Relaxed structures from a DFT study of S at the Σ5 (210)[001] symmetric tilt grain boundary in fcc Rh

They can include metastable forms and reference structures, such as a clean host or a free molecule. Learned potentials proposed many of the starting structures, and made any amorphous part.

A bicrystal and its third vector (Rh150S), relaxed in r2SCAN:
151
Lattice="9.5015 -4.2492 -0.0004 0 8.4984 0.0012 0.0004 0.0037 26.3977" pbc="T T T"
Rh 6.652 -1.674 1.142
Rh 0.95 2.578 1.143
Rh 4.751 2.575 1.143
Rh 8.552 2.575 1.145
Rh 2.851 6.824 1.145
Rh 8.552 -3.398 1.787
Rh 2.851 0.851 1.788
Rh 6.65 0.851 1.788
Rh 0.95 5.101 1.789
Rh 4.752 5.1 1.788
Rh 4.752 -0.852 2.696
Rh 8.551 -0.85 2.693
Rh 2.851 3.399 2.694
Rh 6.65 3.397 2.697
Rh 0.95 7.645 2.697
Rh 6.652 -2.573 3.579
Rh 0.95 1.676 3.574
Rh 4.75 1.677 3.58
Rh 8.55 1.676 3.582
Rh 2.852 5.925 3.582
Rh 2.85 -0.007 4.378
Rh 6.651 -0.006 4.379
Rh 0.95 4.245 4.372
Rh 4.752 4.243 4.379
Rh 8.552 4.242 4.378
Rh 4.751 -1.711 5.25
Rh 8.55 -1.709 5.244
Rh 2.852 2.54 5.245
Rh 6.651 2.538 5.251
Rh 0.95 6.785 5.252
Rh 0.95 0.846 6.109
Rh 4.749 0.845 6.127
Rh 8.551 0.843 6.131
Rh 2.851 5.092 6.131
Rh 6.654 5.094 6.127
Rh 2.849 -0.844 6.915
Rh 6.65 -0.842 6.916
Rh 0.95 3.414 6.899
Rh 4.752 3.408 6.917
Rh 8.553 3.406 6.916
Rh 8.557 -2.535 7.785
Rh 2.845 1.715 7.787
Rh 6.652 1.708 7.8
Rh 0.95 5.955 7.808
Rh 4.751 5.958 7.8
Rh 0.95 0.016 8.646
Rh 4.753 0.005 8.657
Rh 8.552 0.006 8.667
Rh 2.851 4.255 8.667
Rh 6.649 4.254 8.657
Rh 0.95 2.566 9.442
Rh 6.65 -1.678 9.471
Rh 4.752 2.571 9.472
Rh 8.542 2.566 9.475
Rh 2.86 6.815 9.475
Rh 8.529 -3.375 10.328
Rh 2.873 0.874 10.33
Rh 6.647 0.848 10.352
Rh 0.95 5.067 10.383
Rh 4.756 5.097 10.352
Rh 0.95 7.578 11.141
Rh 4.767 -0.858 11.224
Rh 6.635 3.391 11.225
Rh 8.512 -0.85 11.256
Rh 2.89 3.399 11.256
Rh 6.624 -2.563 11.943
Rh 4.778 1.686 11.944
Rh 0.95 1.819 11.907
Rh 8.519 1.643 11.956
Rh 2.883 5.893 11.956
S 0.951 -0.062 13.157
Rh 3.15 -0.065 13.157
Rh 6.631 -0.039 13.156
Rh 4.772 4.21 13.157
Rh 8.253 4.184 13.158
Rh 0.951 4.252 13.158
Rh 6.625 -2.561 14.37
Rh 8.519 1.645 14.36
Rh 4.779 1.688 14.371
Rh 0.951 1.82 14.408
Rh 2.884 5.894 14.359
Rh 4.768 -0.856 15.089
Rh 8.513 -0.849 15.058
Rh 2.891 3.401 15.059
Rh 6.636 3.393 15.09
Rh 0.951 7.58 15.174
Rh 0.951 5.068 15.933
Rh 8.53 -3.374 15.985
Rh 6.647 0.85 15.964
Rh 2.874 0.875 15.986
Rh 4.756 5.099 15.964
Rh 6.651 -1.676 16.843
Rh 4.753 2.573 16.844
Rh 8.543 2.568 16.841
Rh 2.86 6.817 16.841
Rh 0.951 2.567 16.873
Rh 8.552 0.008 17.648
Rh 2.851 4.257 17.648
Rh 0.951 0.018 17.668
Rh 4.754 0.007 17.657
Rh 6.65 4.256 17.658
Rh 8.558 -2.533 18.528
Rh 2.846 1.716 18.529
Rh 6.652 1.71 18.516
Rh 0.951 5.957 18.508
Rh 4.751 5.959 18.516
Rh 2.85 -0.842 19.398
Rh 6.651 -0.84 19.397
Rh 0.951 3.416 19.416
Rh 4.753 3.409 19.398
Rh 8.554 3.407 19.399
Rh 0.951 0.847 20.205
Rh 4.749 0.846 20.188
Rh 8.552 0.844 20.184
Rh 2.852 5.094 20.184
Rh 6.654 5.096 20.188
Rh 4.752 -1.709 21.063
Rh 8.551 -1.707 21.07
Rh 2.853 2.542 21.071
Rh 6.652 2.54 21.065
Rh 0.951 6.787 21.064
Rh 2.851 -0.006 21.937
Rh 6.651 -0.005 21.936
Rh 0.951 4.247 21.944
Rh 4.752 4.244 21.937
Rh 8.553 4.243 21.938
Rh 6.653 -2.571 22.734
Rh 0.951 1.678 22.741
Rh 4.751 1.678 22.735
Rh 8.55 1.677 22.733
Rh 2.853 5.927 22.733
Rh 4.753 -0.849 23.617
Rh 8.552 -0.848 23.621
Rh 2.852 3.401 23.622
Rh 6.651 3.4 23.618
Rh 0.951 7.647 23.618
Rh 8.552 -3.395 24.526
Rh 2.851 0.854 24.527
Rh 6.651 0.854 24.528
Rh 0.951 5.104 24.527
Rh 4.753 5.103 24.528
Rh 6.652 -1.674 25.171
Rh 0.951 2.578 25.172
Rh 4.751 2.575 25.173
Rh 8.552 2.575 25.171
Rh 2.851 6.825 25.171
Rh 0.951 0.009 26.357
Rh 4.749 0.013 26.357
Rh 8.553 0.018 26.357
Rh 2.851 4.267 26.357
Rh 6.655 4.263 26.357

A bicrystal and its third vector (Rh60S), relaxed in r2SCAN:
61
Lattice="5.7009 -4.2492 0.003 1.9003 4.2492 -0.0041 -0.0039 -0.0238 26.6042" pbc="T T T"
Rh 2.846 -1.697 1.145
Rh 6.649 -1.695 1.146
Rh 4.748 -3.413 1.794
Rh 2.849 0.835 1.79
Rh 4.748 -0.867 2.697
Rh 2.848 3.382 2.696
Rh 0.947 1.658 3.579
Rh 4.748 1.659 3.582
Rh 2.849 -0.026 4.379
Rh 6.648 -0.025 4.377
Rh 2.848 2.52 5.249
Rh 4.748 -1.728 5.252
Rh 0.949 0.828 6.118
Rh 4.748 0.827 6.126
Rh 2.846 -0.86 6.925
Rh 6.65 -0.856 6.917
Rh 4.752 -2.556 7.801
Rh 2.846 1.695 7.797
Rh 4.746 -0.014 8.649
Rh 0.949 -0.005 8.656
Rh 2.852 -1.699 9.489
Rh 6.647 -1.71 9.478
Rh 4.732 -3.41 10.332
Rh 2.872 0.83 10.356
Rh 4.738 -0.879 11.207
Rh 2.858 3.318 11.187
Rh 0.908 1.73 11.971
Rh 4.786 1.656 12.002
S 0.992 -0.129 13.262
Rh 3.203 -0.139 13.264
Rh 6.372 -0.116 13.266
Rh 4.779 1.655 14.521
Rh 0.9 1.729 14.552
Rh 4.732 -0.881 15.323
Rh 2.851 3.317 15.336
Rh 4.726 -3.412 16.199
Rh 2.865 0.828 16.166
Rh 2.846 -1.701 17.042
Rh 6.641 -1.711 17.051
Rh 0.943 -0.007 17.872
Rh 4.74 -0.016 17.878
Rh 4.746 -2.559 18.73
Rh 2.84 1.692 18.725
Rh 2.84 -0.862 19.607
Rh 6.644 -0.857 19.612
Rh 0.942 0.827 20.408
Rh 4.742 0.826 20.399
Rh 4.742 -1.731 21.276
Rh 2.842 2.517 21.273
Rh 2.842 -0.027 22.148
Rh 6.641 -0.026 22.148
Rh 0.941 1.657 22.947
Rh 4.741 1.657 22.944
Rh 4.741 -0.872 23.831
Rh 2.841 3.377 23.826
Rh 4.741 -3.419 24.738
Rh 2.842 0.828 24.733
Rh 2.84 -1.691 25.382
Rh 6.642 -1.688 25.379
Rh 0.941 -0.031 26.559
Rh 4.742 -0.032 26.559
